Relaxed structures from a DFT study of Y on Al's site in Al7BN8 (Cm)

They can include metastable forms and reference structures, such as a clean host or a free molecule. Learned potentials proposed many of the starting structures, and made any amorphous part.

A periodic cell (Al41B6N48Y), relaxed in r2SCAN:
96
Lattice="9.7657 0 0.0055 4.8829 -9.1373 0.0027 -0.0177 0 -10.5579" pbc="T T T"
Al 9.892 -9.13 -10.546
N 12.892 -6.08 -10.545
Al 4.864 -3.031 -10.541
N 8.014 -3.015 -10.535
Al 9.887 -3.039 -10.518
N 3.14 -0.003 -10.543
N 5.569 -7.627 -9.918
Al 7.425 -7.548 -9.793
N 10.363 -7.576 -9.679
Al 12.229 -7.567 -9.66
Al 7.379 -4.518 -9.656
Al 2.483 -4.605 -9.646
N 10.365 -4.594 -9.636
N 5.494 -4.539 -9.64
Al 2.482 -1.47 -9.621
N 5.475 -1.532 -9.625
Al 7.358 -1.532 -9.648
N 10.361 -1.473 -9.602
N 7.917 -7.326 -8.04
Al 9.762 -7.557 -7.906
Al 9.815 -4.588 -7.866
Al 4.953 -4.506 -7.857
Y 5.173 -7.686 -7.813
N 12.665 -7.465 -7.805
N 3.039 -4.723 -7.815
N 7.92 -4.302 -7.811
Al 9.79 -1.66 -7.836
N 7.899 -1.589 -7.801
Al 4.953 -1.486 -7.847
N 3.041 -1.484 -7.735
N 10.346 -9.084 -7.006
Al 12.193 -9.098 -6.981
N 10.569 -6.081 -7.007
B 12.182 -6.116 -7.03
Al 7.428 -5.918 -6.987
Al 2.485 -3.156 -6.958
N 10.42 -3.132 -6.974
N 5.703 -2.978 -7.01
B 7.332 -3.005 -7.01
N 5.613 -5.842 -6.855
N 0.927 -0.387 -6.793
B 2.368 -0.535 -6.7
N 12.746 -6.107 -5.371
N 7.861 -3.041 -5.401
N 8.037 -6.094 -5.251
Al 9.907 -6.106 -5.254
Al 9.756 -3.087 -5.262
Al 5.014 -3.043 -5.256
N 2.995 -0.112 -5.349
Al 4.887 -0.016 -5.272
N 8.001 -0.01 -5.262
Al 4.872 -6.04 -5.223
N 3.131 -3.083 -5.238
Al 0.094 -0.088 -5.148
N 10.379 -7.658 -4.36
Al 12.259 -7.652 -4.358
N 5.498 -7.609 -4.398
Al 7.382 -7.603 -4.397
Al 7.376 -4.598 -4.369
Al 7.37 -1.506 -4.363
Al 2.493 -4.568 -4.345
N 5.501 -4.556 -4.318
N 10.388 -4.566 -4.342
Al 2.488 -1.639 -4.283
N 10.374 -1.628 -4.288
N 5.498 -1.504 -4.348
Al 4.981 -7.621 -2.595
Al 9.835 -7.608 -2.588
N 7.925 -7.508 -2.555
Al 9.844 -4.581 -2.576
Al 4.949 -4.523 -2.571
Al 4.969 -1.532 -2.568
N 12.822 -7.745 -2.524
N 7.931 -4.666 -2.546
N 3.039 -4.438 -2.502
N 3.054 -1.677 -2.484
Al 9.823 -1.552 -2.547
N 7.917 -1.397 -2.521
N 5.714 -6.056 -1.8
B 7.35 -6.029 -1.756
N 0.671 -0.027 -1.776
N 10.599 -9.132 -1.743
B 12.225 -9.134 -1.722
N 10.438 -6.097 -1.739
Al 12.273 -6.099 -1.708
B 2.462 -3.052 -1.693
N 10.597 -3.06 -1.703
N 5.549 -3.033 -1.691
Al 7.386 -3.039 -1.7
Al 2.509 -0.009 -1.714
N 7.891 -6.013 -0.237
N 12.753 -9.132 -0.128
Al 5.019 -6.053 -0.051
N 2.982 -3.038 -0.088
Al 9.768 -0.01 -0.068
Al 9.777 -6.074 -0.03

A periodic cell (Al41B6N48Y, charge +2), relaxed in r2SCAN:
96
Lattice="9.7657 0 0.0055 4.8829 -9.1373 0.0027 -0.0177 0 -10.5579" pbc="T T T"
Al 4.781 -6.082 -10.525
Al 4.829 -3.076 -10.527
N 7.988 -3.064 -10.544
Al 9.857 -3.027 -10.504
N 3.14 -0.01 -10.503
Al 12.204 -7.645 -9.905
N 10.264 -7.573 -9.711
Al 8.172 -7.525 -9.748
Al 7.342 -4.561 -9.657
N 4.575 -7.73 -9.601
Al 2.437 -4.57 -9.614
N 5.438 -4.609 -9.607
N 10.347 -4.556 -9.6
N 5.446 -1.589 -9.607
Al 7.307 -1.619 -9.646
Al 2.474 -1.47 -9.595
N 10.346 -1.462 -9.577
N 13.252 -7.898 -8.409
N 8.053 -7.266 -7.96
Y 5.775 -7.775 -7.867
Al 9.791 -4.539 -7.859
Al 9.921 -7.507 -7.832
Al 4.96 -4.541 -7.81
N 7.915 -4.31 -7.816
N 7.897 -1.706 -7.813
Al 9.779 -1.659 -7.819
Al 5.003 -1.478 -7.826
N 3.025 -4.686 -7.738
N 3.085 -1.44 -7.706
N 10.523 -9.044 -7.053
Al 7.529 -0.011 -7.14
N 10.665 -6.008 -6.967
N 10.432 -3.119 -6.956
N 5.698 -3 -6.994
B 7.334 -3.013 -7.013
N 5.642 -5.904 -6.855
Al 7.472 -5.833 -6.909
Al 2.491 -3.065 -6.921
B 12.126 -5.668 -6.76
N 0.964 -0.446 -6.726
B 2.409 -0.575 -6.624
N 12.741 -6.014 -5.403
N 7.865 -3.045 -5.402
N 12.904 -9.103 -5.34
N 3.049 -0.083 -5.335
Al 4.957 -0.001 -5.304
Al 4.894 -6.052 -5.23
N 8.053 -6.071 -5.204
Al 9.904 -6.068 -5.196
N 3.132 -3.029 -5.212
Al 5.017 -3.045 -5.238
Al 9.757 -3.047 -5.242
Al 0.094 -0.053 -5.132
N 5.507 -7.594 -4.363
Al 7.39 -7.589 -4.361
N 10.384 -7.637 -4.382
Al 12.255 -7.63 -4.403
N 5.504 -1.496 -4.369
Al 7.371 -1.487 -4.419
N 5.483 -4.574 -4.29
Al 7.359 -4.577 -4.333
Al 2.494 -4.48 -4.292
N 10.395 -4.524 -4.329
N 10.368 -1.585 -4.253
Al 2.482 -1.594 -4.246
N 12.809 -7.681 -2.594
Al 4.94 -7.616 -2.568
Al 9.81 -7.615 -2.614
Al 9.8 -4.549 -2.585
Al 4.921 -1.563 -2.6
N 7.885 -1.413 -2.571
N 7.896 -7.502 -2.512
N 7.891 -4.685 -2.52
Al 4.95 -4.554 -2.525
N 3.037 -4.389 -2.489
Al 9.804 -1.527 -2.522
N 3.014 -1.652 -2.444
N 10.407 -6.084 -1.81
Al 12.233 -6.056 -1.8
B 7.246 -0.145 -1.777
N 5.652 -0.023 -1.812
N 5.499 -9.132 -1.663
Al 7.346 -9.126 -1.657
N 5.674 -6.111 -1.659
B 7.337 -6.075 -1.712
Al 7.353 -3.051 -1.708
B 2.437 -3.035 -1.674
N 5.518 -3.037 -1.675
N 10.566 -3.048 -1.683
N 7.673 -0.142 -0.273
N 7.927 -6.032 -0.208
Al 9.879 -5.96 -0.098
N 2.956 -3.024 -0.053
N 12.703 -6.009 -0.047
Al 5.081 -0.098 -0.042
Al 9.558 -0.117 -0.04

A periodic cell (Al41B6N48Y, charge -2), relaxed in r2SCAN:
96
Lattice="9.7657 0 0.0055 4.8829 -9.1373 0.0027 -0.0177 0 -10.5579" pbc="T T T"
N 7.99 -9.126 -10.512
Al 4.851 -3.038 -10.537
N 7.987 -3.026 -10.51
Al 9.86 -3.026 -10.505
Al 4.978 -0.005 -10.539
N 5.555 -7.62 -9.877
Al 7.41 -7.535 -9.761
N 10.349 -7.582 -9.693
Al 12.222 -7.576 -9.725
Al 2.482 -4.601 -9.703
N 10.359 -4.588 -9.646
N 5.493 -4.546 -9.626
Al 7.375 -4.535 -9.641
Al 2.465 -1.458 -9.583
N 5.459 -1.538 -9.603
Al 7.343 -1.544 -9.613
N 10.344 -1.465 -9.579
N 7.905 -7.33 -8.014
Al 9.754 -7.555 -7.916
N 12.639 -7.494 -7.888
N 3.037 -4.703 -7.885
Al 9.81 -4.588 -7.875
Y 5.13 -7.657 -7.764
Al 4.946 -4.51 -7.842
N 7.915 -4.304 -7.796
Al 9.788 -1.654 -7.813
N 7.894 -1.595 -7.767
Al 4.942 -1.486 -7.825
N 3.033 -1.489 -7.702
B 12.183 -6.127 -7.088
N 10.339 -9.079 -6.999
Al 12.188 -9.075 -6.966
N 10.541 -6.082 -7.046
Al 7.417 -5.919 -6.959
N 10.422 -3.138 -6.968
N 5.699 -2.974 -6.995
B 7.339 -2.995 -6.986
Al 2.491 -3.193 -6.93
N 5.603 -5.824 -6.799
N 0.925 -0.381 -6.779
B 2.369 -0.542 -6.67
N 12.705 -6.121 -5.619
N 7.88 -3.029 -5.392
Al 9.939 -6.107 -5.259
N 3.003 -0.128 -5.327
Al 4.902 -0.004 -5.251
N 12.884 -9.106 -5.238
N 8.055 -6.093 -5.238
N 3.132 -3.139 -5.203
Al 9.781 -3.104 -5.241
Al 5.011 -3.045 -5.238
Al 4.797 -6.033 -5.135
Al 0.092 -0.087 -5.13
N 10.4 -7.651 -4.352
N 5.521 -7.628 -4.398
Al 7.391 -7.601 -4.375
Al 12.327 -7.513 -4.284
Al 2.569 -4.72 -4.254
Al 7.392 -4.595 -4.348
N 10.418 -4.579 -4.334
N 5.537 -4.527 -4.309
Al 2.487 -1.677 -4.258
N 10.369 -1.631 -4.272
N 5.496 -1.501 -4.337
Al 7.371 -1.482 -4.346
Al 4.876 -7.556 -2.617
Al 9.873 -7.617 -2.577
Al 4.859 -4.588 -2.589
Al 9.887 -4.569 -2.564
Al 4.949 -1.554 -2.551
N 7.946 -7.491 -2.533
N 7.96 -4.676 -2.53
N 3.041 -1.603 -2.467
N 7.903 -1.465 -2.508
Al 9.803 -1.527 -2.526
N 12.758 -7.951 -2.424
N 2.983 -4.228 -2.385
Al 12.351 -6.093 -1.895
N 5.529 -9.117 -1.768
N 5.75 -6.062 -1.771
B 7.369 -6.039 -1.751
Al 7.369 -9.103 -1.701
N 10.473 -6.097 -1.748
N 5.527 -3.073 -1.69
Al 7.366 -3.081 -1.69
B 2.452 -2.98 -1.652
N 10.562 -3.011 -1.671
B 7.33 -0.066 -1.697
N 5.682 -0.041 -1.716
N 7.906 -6.019 -0.217
Al 14.635 -9.134 -0.053
Al 5.007 -6.057 -0.052
Al 9.797 -6.075 -0.051
N 12.903 -6.081 -0.061
N 7.858 -0.045 -0.091
N 2.973 -2.986 -0.042

A periodic cell (Al41B6N48Y, charge -4), relaxed in r2SCAN:
96
Lattice="9.7657 0 0.0055 4.8829 -9.1373 0.0027 -0.0177 0 -10.5579" pbc="T T T"
N 7.997 -9.093 -10.506
N 7.995 -3.092 -10.491
Al 4.888 -3.049 -10.537
Al 9.867 -3.038 -10.507
Al 4.975 -0.015 -10.539
N 5.589 -7.617 -9.875
N 10.334 -7.605 -9.676
Al 12.211 -7.577 -9.725
Al 2.506 -4.596 -9.703
N 10.395 -4.581 -9.658
Al 7.47 -7.472 -9.611
Al 7.441 -4.687 -9.557
N 5.514 -4.554 -9.636
Al 7.375 -1.577 -9.61
Al 2.489 -1.451 -9.598
N 5.493 -1.543 -9.617
N 10.359 -1.475 -9.599
Al 9.689 -7.563 -7.894
N 12.617 -7.481 -7.895
N 3.061 -4.694 -7.886
Al 9.745 -4.634 -7.898
Y 5.085 -7.657 -7.783
Al 4.988 -4.5 -7.846
N 7.914 -1.551 -7.77
Al 9.819 -1.641 -7.808
N 3.055 -1.508 -7.77
Al 4.937 -1.479 -7.842
N 7.754 -7.988 -7.669
N 7.889 -4.186 -7.711
B 12.196 -6.118 -7.098
Al 7.487 -6.021 -7.143
N 10.359 -9.084 -6.992
Al 12.196 -9.062 -6.962
N 10.552 -6.095 -7.033
N 10.423 -3.161 -6.992
Al 2.499 -3.143 -6.966
N 5.697 -2.945 -6.986
B 7.35 -2.949 -6.958
B 2.463 -0.181 -6.897
N 5.655 -5.839 -6.841
N 0.9 -0.345 -6.817
N 12.739 -6.107 -5.637
N 7.895 -2.983 -5.363
N 8.064 -6.087 -5.315
Al 9.938 -6.096 -5.266
Al 9.799 -3.091 -5.26
N 3.027 -0.083 -5.313
Al 9.789 -9.122 -5.244
N 12.895 -9.086 -5.227
Al 4.839 -6.03 -5.186
N 3.133 -3.113 -5.218
Al 5.008 -3.019 -5.245
Al 0.12 -0.085 -5.175
N 5.527 -7.619 -4.414
Al 7.41 -7.592 -4.428
Al 7.403 -4.588 -4.419
N 10.43 -7.629 -4.349
Al 12.351 -7.486 -4.282
Al 2.584 -4.706 -4.276
N 10.432 -4.571 -4.34
N 5.539 -4.52 -4.338
Al 2.506 -1.615 -4.308
N 10.385 -1.618 -4.282
N 5.511 -1.485 -4.327
Al 7.389 -1.461 -4.328
Al 4.886 -7.567 -2.636
Al 9.882 -7.604 -2.58
N 7.955 -7.491 -2.592
N 7.966 -4.672 -2.593
Al 4.875 -4.58 -2.61
Al 9.889 -4.574 -2.572
Al 4.953 -1.549 -2.552
N 3.046 -1.588 -2.477
N 7.919 -1.466 -2.486
Al 9.824 -1.526 -2.537
N 12.771 -7.954 -2.417
N 2.999 -4.223 -2.402
Al 12.355 -6.089 -1.898
N 5.542 -9.116 -1.775
N 5.736 -6.066 -1.815
B 7.38 -6.07 -1.815
Al 7.384 -9.07 -1.695
N 10.476 -6.093 -1.723
N 5.543 -3.072 -1.703
Al 7.386 -3.111 -1.682
B 2.476 -2.971 -1.663
N 10.573 -3.013 -1.681
B 7.352 -0.07 -1.685
N 5.691 -0.036 -1.716
N 7.89 -6.058 -0.353
Al 4.902 -9.128 -0.052
Al 5.047 -6.063 -0.065
N 12.922 -6.088 -0.066
N 3.002 -2.982 -0.069
N 7.878 -0.05 -0.086
Al 9.748 -6.079 -0.007

A periodic cell (Al41B6N48Y, charge -3, atomic moments summing to 0.5 μB), relaxed in r2SCAN:
96
Lattice="9.7657 0 0.0055 4.8829 -9.1373 0.0027 -0.0177 0 -10.5579" pbc="T T T"
N 7.999 -9.135 -10.51
Al 4.849 -3.046 -10.534
N 7.986 -3.038 -10.518
Al 9.863 -3.028 -10.497
Al 4.983 -0.009 -10.539
N 5.574 -7.616 -9.883
Al 7.424 -7.543 -9.756
N 10.353 -7.582 -9.705
Al 12.228 -7.566 -9.712
Al 2.481 -4.597 -9.695
N 5.486 -4.552 -9.62
N 10.358 -4.591 -9.645
Al 7.369 -4.542 -9.635
Al 7.344 -1.559 -9.61
Al 2.473 -1.462 -9.568
N 5.459 -1.546 -9.613
N 10.366 -1.485 -9.589
N 7.934 -7.353 -8.013
Al 9.792 -7.548 -7.912
N 12.607 -7.385 -7.882
N 3.019 -4.665 -7.878
Al 9.792 -4.552 -7.87
Y 5.127 -7.718 -7.792
Al 4.925 -4.539 -7.827
N 7.896 -4.348 -7.796
N 7.813 -1.718 -7.76
Al 4.979 -1.49 -7.82
Al 9.716 -1.529 -7.816
N 3.074 -1.472 -7.694
B 12.165 -6.097 -7.087
N 10.398 -9.077 -7.009
Al 12.292 -9.075 -7.043
Al 7.401 -5.957 -6.961
N 10.517 -6.044 -7.035
N 10.392 -3.075 -6.992
N 5.668 -3.007 -6.988
B 7.304 -3.036 -7.006
Al 2.466 -3.149 -6.943
N 5.586 -5.861 -6.801
B 2.421 -0.527 -6.654
N 1.003 -0.376 -6.738
N 12.689 -6.096 -5.604
N 7.869 -3.05 -5.383
N 12.898 -9.109 -5.253
Al 9.927 -6.096 -5.258
Al 9.771 -3.088 -5.258
N 3.054 -0.12 -5.309
Al 4.949 -0.001 -5.265
N 8.046 -6.104 -5.231
N 3.118 -3.118 -5.209
Al 4.999 -3.051 -5.238
Al 4.795 -6.045 -5.148
Al 0.108 -0.083 -5.134
N 5.525 -7.631 -4.377
Al 7.396 -7.61 -4.368
N 10.407 -7.641 -4.353
Al 7.379 -4.603 -4.354
Al 7.383 -1.489 -4.362
Al 12.331 -7.519 -4.298
Al 2.558 -4.701 -4.268
N 10.406 -4.564 -4.338
N 5.521 -4.534 -4.306
Al 2.49 -1.659 -4.256
N 10.372 -1.627 -4.264
N 5.508 -1.507 -4.339
Al 4.872 -7.563 -2.605
Al 9.875 -7.618 -2.579
Al 4.851 -4.595 -2.589
Al 9.881 -4.565 -2.568
Al 4.95 -1.557 -2.557
N 7.949 -7.494 -2.527
N 7.955 -4.686 -2.533
N 3.039 -1.599 -2.462
N 7.899 -1.472 -2.511
Al 9.799 -1.526 -2.523
N 12.75 -7.955 -2.426
N 2.975 -4.224 -2.393
Al 12.353 -6.093 -1.899
N 5.75 -6.06 -1.769
N 10.472 -6.093 -1.752
N 5.517 -9.126 -1.747
Al 7.358 -9.101 -1.687
B 7.367 -6.044 -1.746
N 5.523 -3.075 -1.69
Al 7.363 -3.088 -1.696
B 2.452 -2.981 -1.654
N 10.559 -3.014 -1.67
B 7.327 -0.066 -1.696
N 5.677 -0.043 -1.722
N 7.911 -6.02 -0.216
N 12.907 -6.075 -0.066
N 7.841 -0.049 -0.104
Al 5.013 -6.064 -0.047
Al 9.8 -6.074 -0.05
N 2.975 -2.988 -0.046
Al 9.742 -0.003 -0.015

A periodic cell (Al41B6N48Y, charge -1, atomic moments summing to 0.5 μB), relaxed in r2SCAN:
96
Lattice="9.7657 0 0.0055 4.8829 -9.1373 0.0027 -0.0177 0 -10.5579" pbc="T T T"
Al 9.908 -9.131 -10.548
N 12.899 -6.089 -10.541
Al 4.873 -3.033 -10.538
N 8.015 -3.019 -10.537
Al 9.891 -3.047 -10.515
N 3.156 -0.008 -10.54
N 5.601 -7.617 -9.928
Al 7.443 -7.553 -9.782
N 10.386 -7.58 -9.682
Al 7.379 -4.522 -9.651
Al 12.265 -7.594 -9.63
Al 2.485 -4.609 -9.641
N 10.367 -4.601 -9.634
N 5.492 -4.54 -9.637
Al 2.494 -1.475 -9.614
N 5.486 -1.534 -9.629
Al 7.381 -1.521 -9.633
N 10.391 -1.504 -9.618
N 7.944 -7.354 -8.031
Al 9.796 -7.547 -7.903
Al 9.797 -4.559 -7.863
Al 9.735 -1.572 -7.857
Y 5.149 -7.728 -7.846
N 12.637 -7.361 -7.764
N 3.024 -4.683 -7.812
Al 4.938 -4.527 -7.846
N 7.904 -4.342 -7.809
N 7.837 -1.708 -7.764
Al 4.977 -1.487 -7.844
N 3.064 -1.466 -7.728
Al 12.262 -9.096 -7.054
N 10.387 -9.082 -7.016
B 12.161 -6.08 -7.022
Al 7.412 -5.954 -6.992
N 10.545 -6.041 -6.995
Al 2.463 -3.121 -6.964
N 10.395 -3.082 -6.993
N 5.673 -3.003 -7.005
B 7.309 -3.035 -7.02
N 5.596 -5.869 -6.857
N 0.964 -0.375 -6.771
B 2.393 -0.517 -6.697
N 12.737 -6.085 -5.358
N 7.852 -3.059 -5.391
Al 9.892 -6.094 -5.253
Al 9.747 -3.075 -5.274
Al 4.999 -3.049 -5.259
N 3.02 -0.106 -5.34
Al 4.912 -0.012 -5.288
N 8.012 -0.009 -5.286
N 8.024 -6.101 -5.247
Al 4.867 -6.048 -5.229
N 3.115 -3.073 -5.236
Al 0.103 -0.081 -5.15
N 5.498 -7.61 -4.38
Al 7.381 -7.607 -4.392
N 10.381 -7.65 -4.367
Al 12.263 -7.648 -4.379
Al 7.366 -4.603 -4.37
N 5.5 -1.506 -4.357
Al 7.374 -1.509 -4.386
Al 2.485 -4.56 -4.34
N 5.49 -4.559 -4.316
N 10.379 -4.555 -4.342
Al 2.485 -1.629 -4.282
N 10.372 -1.622 -4.282
Al 4.977 -7.63 -2.578
Al 9.835 -7.61 -2.594
Al 9.842 -4.58 -2.576
Al 4.948 -4.526 -2.57
Al 4.967 -1.532 -2.577
N 12.819 -7.743 -2.542
N 7.924 -7.51 -2.549
N 7.93 -4.671 -2.546
N 3.038 -4.437 -2.497
N 3.052 -1.674 -2.483
Al 9.82 -1.548 -2.539
N 7.913 -1.405 -2.542
N 10.588 -9.134 -1.758
N 5.715 -6.054 -1.798
B 7.354 -6.034 -1.753
N 10.441 -6.098 -1.742
Al 12.278 -6.107 -1.706
B 2.465 -3.055 -1.687
N 10.595 -3.064 -1.703
N 5.549 -3.031 -1.694
Al 7.388 -3.037 -1.703
N 0.659 -0.032 -1.745
Al 2.498 -0.01 -1.697
B 7.338 -0.002 -1.74
N 7.902 -6.015 -0.235
N 7.845 -0.005 -0.195
N 2.993 -3.044 -0.092
Al 5.027 -6.057 -0.047
Al 9.789 -6.082 -0.025
Al 9.743 -0.011 -0.008

A periodic cell (Al41B6N48Y, charge +1, atomic moments summing to 0.8 μB), relaxed in r2SCAN:
96
Lattice="9.7657 0 0.0055 4.8829 -9.1373 0.0027 -0.0177 0 -10.5579" pbc="T T T"
Al 4.871 -3.038 -10.551
N 3.128 -0.014 -10.55
N 12.891 -6.088 -10.54
N 8.017 -3.035 -10.534
Al 9.891 -3.044 -10.53
N 5.538 -7.639 -9.815
Al 7.389 -7.635 -9.7
N 10.303 -7.588 -9.654
Al 12.16 -7.571 -9.748
Al 2.489 -4.597 -9.654
Al 7.365 -4.525 -9.653
Al 7.375 -1.545 -9.659
N 10.375 -4.597 -9.641
N 5.482 -4.543 -9.636
Al 2.49 -1.487 -9.641
N 5.499 -1.54 -9.64
N 10.369 -1.486 -9.625
Al 9.773 -7.619 -7.866
Al 9.819 -4.564 -7.881
Al 4.962 -4.524 -7.852
Al 4.956 -1.516 -7.873
Y 4.917 -7.692 -7.786
N 7.848 -7.717 -7.81
N 12.455 -7.428 -7.809
N 3.03 -4.698 -7.804
N 7.923 -4.415 -7.812
N 7.929 -1.618 -7.813
Al 9.839 -1.615 -7.848
N 3.069 -1.425 -7.794
N 10.367 -9.124 -6.992
N 10.546 -6.078 -6.999
Al 7.404 -6.042 -6.961
B 12.159 -6.021 -6.983
Al 2.502 -3.058 -6.975
B 7.332 -3.057 -6.986
N 10.431 -3.107 -6.986
N 5.722 -3.004 -7.012
N 5.593 -5.914 -6.888
N 0.933 -0.255 -6.878
B 2.471 -0.14 -6.925
Al 7.297 -0.072 -6.947
N 12.747 -6.083 -5.402
N 7.871 -3.047 -5.405
N 3.015 -0.026 -5.373
N 12.923 -9.133 -5.276
N 3.149 -3.051 -5.257
Al 9.771 -3.071 -5.272
Al 5.025 -3.034 -5.254
N 8.035 -6.091 -5.238
Al 9.896 -6.096 -5.221
Al 4.89 -6.036 -5.22
Al 0.153 -0.067 -5.187
Al 4.888 -0.001 -5.246
N 5.502 -7.594 -4.384
Al 7.391 -7.59 -4.369
N 10.403 -7.643 -4.352
Al 12.278 -7.64 -4.365
Al 7.386 -4.597 -4.354
Al 2.504 -4.529 -4.355
N 5.525 -1.494 -4.356
Al 7.398 -1.499 -4.359
N 5.511 -4.555 -4.324
N 10.395 -4.552 -4.345
Al 2.509 -1.579 -4.345
N 10.391 -1.604 -4.317
Al 4.977 -7.622 -2.589
Al 9.848 -7.603 -2.578
Al 9.855 -4.578 -2.571
Al 4.964 -4.531 -2.568
Al 4.975 -1.534 -2.579
Al 9.848 -1.542 -2.563
N 12.822 -7.736 -2.528
N 7.931 -7.49 -2.527
N 7.941 -4.684 -2.521
N 3.052 -4.435 -2.515
N 3.06 -1.658 -2.515
N 7.934 -1.395 -2.522
N 5.718 -6.07 -1.774
N 0.671 -0.017 -1.761
N 10.602 -9.133 -1.741
B 12.224 -9.136 -1.739
B 7.346 -6.072 -1.738
N 10.441 -6.094 -1.718
Al 12.28 -6.082 -1.719
N 10.604 -3.053 -1.716
B 2.469 -3.043 -1.712
N 5.558 -3.033 -1.699
Al 7.395 -3.043 -1.702
Al 2.509 -0.006 -1.718
N 12.748 -9.13 -0.127
N 7.87 -6.066 -0.142
N 2.991 -3.042 -0.111
Al 0.007 -0.01 -0.057
Al 5.029 -6.075 -0.027
Al 9.752 -6.07 -0.021
Al 5.005 -0.018 -0.001

A periodic cell (Al41B6N48Y), relaxed in r2SCAN:
96
Lattice="9.7657 0 0.0055 4.8829 -9.1373 0.0027 -0.0177 0 -10.5579" pbc="T T T"
Al 5.004 -6.126 -10.533
N 12.901 -6.095 -10.541
Al 9.746 -6.021 -10.538
Al 4.863 -3.121 -10.539
N 8.019 -3.05 -10.542
Al 9.888 -3.016 -10.53
N 3.029 -0.003 -10.526
Al 9.669 -0.002 -10.466
N 7.813 -0.004 -10.23
Al 2.487 -4.595 -9.654
Al 7.369 -4.551 -9.65
Al 7.354 -7.65 -9.63
N 5.479 -7.635 -9.603
N 5.497 -4.608 -9.64
N 10.382 -4.534 -9.639
Al 2.472 -1.493 -9.632
N 10.362 -1.507 -9.599
Al 12.296 -7.496 -9.489
N 10.432 -7.333 -9.488
N 5.552 -1.81 -9.49
Al 7.415 -1.647 -9.491
Al 4.962 -4.595 -7.863
Al 9.847 -4.547 -7.861
N 7.913 -7.741 -7.78
Al 4.964 -7.595 -7.826
Al 9.827 -7.576 -7.799
N 3.045 -4.682 -7.81
N 7.93 -4.464 -7.807
Al 4.946 -1.568 -7.802
Al 9.847 -1.547 -7.822
N 3.032 -1.405 -7.783
N 12.822 -7.427 -7.687
N 7.939 -1.719 -7.689
N 5.549 -6.086 -6.971
Al 7.38 -6.089 -6.976
B 12.234 -6.069 -6.96
N 10.596 -6.042 -6.976
Al 2.498 -3.055 -6.98
N 5.715 -3.1 -6.979
B 7.352 -3.078 -6.962
N 10.433 -3.055 -6.968
N 0.82 -0.001 -7.006
B 2.452 -0.003 -6.996
N 5.546 -0.003 -7.033
Al 7.388 -0.004 -7.007
N 12.76 -6.05 -5.381
N 7.877 -3.095 -5.382
N 2.98 -0.004 -5.407
Al 4.887 -6.09 -5.264
Al 9.871 -6.042 -5.271
Al 4.988 -3.102 -5.274
Al 9.769 -3.052 -5.261
Al 0.113 -0.002 -5.264
Al 4.876 -0.003 -5.319
N 8.002 -0.003 -5.271
N 8.004 -6.088 -5.244
N 3.12 -3.057 -5.246
N 10.367 -7.604 -4.452
Al 12.242 -7.61 -4.463
N 5.484 -1.54 -4.455
Al 7.359 -1.534 -4.466
N 5.494 -7.601 -4.36
Al 7.367 -7.593 -4.385
Al 2.483 -1.552 -4.387
N 10.377 -1.541 -4.357
N 5.49 -4.605 -4.324
Al 7.367 -4.614 -4.343
Al 2.485 -4.532 -4.345
N 10.373 -4.537 -4.322
Al 9.797 -7.556 -2.702
Al 4.915 -1.589 -2.704
N 12.808 -7.755 -2.619
Al 4.966 -7.636 -2.587
Al 4.948 -4.565 -2.558
Al 9.831 -4.577 -2.555
Al 9.849 -1.507 -2.585
N 7.927 -1.392 -2.622
N 7.904 -7.509 -2.537
N 7.913 -4.69 -2.501
N 3.03 -4.456 -2.504
N 3.02 -1.64 -2.538
B 7.263 -0.005 -2.316
N 5.806 -0.003 -2.198
N 5.701 -6.099 -1.734
B 7.332 -6.078 -1.701
N 10.414 -6.126 -1.717
Al 12.26 -6.126 -1.696
B 2.45 -3.064 -1.704
N 5.532 -3.017 -1.718
Al 7.377 -3.019 -1.698
N 10.584 -3.041 -1.732
N 0.591 -0.003 -1.672
Al 2.449 -0.004 -1.685
N 7.87 -6.096 -0.132
N 2.987 -3.048 -0.134
Y 5.302 -0.001 -0.064
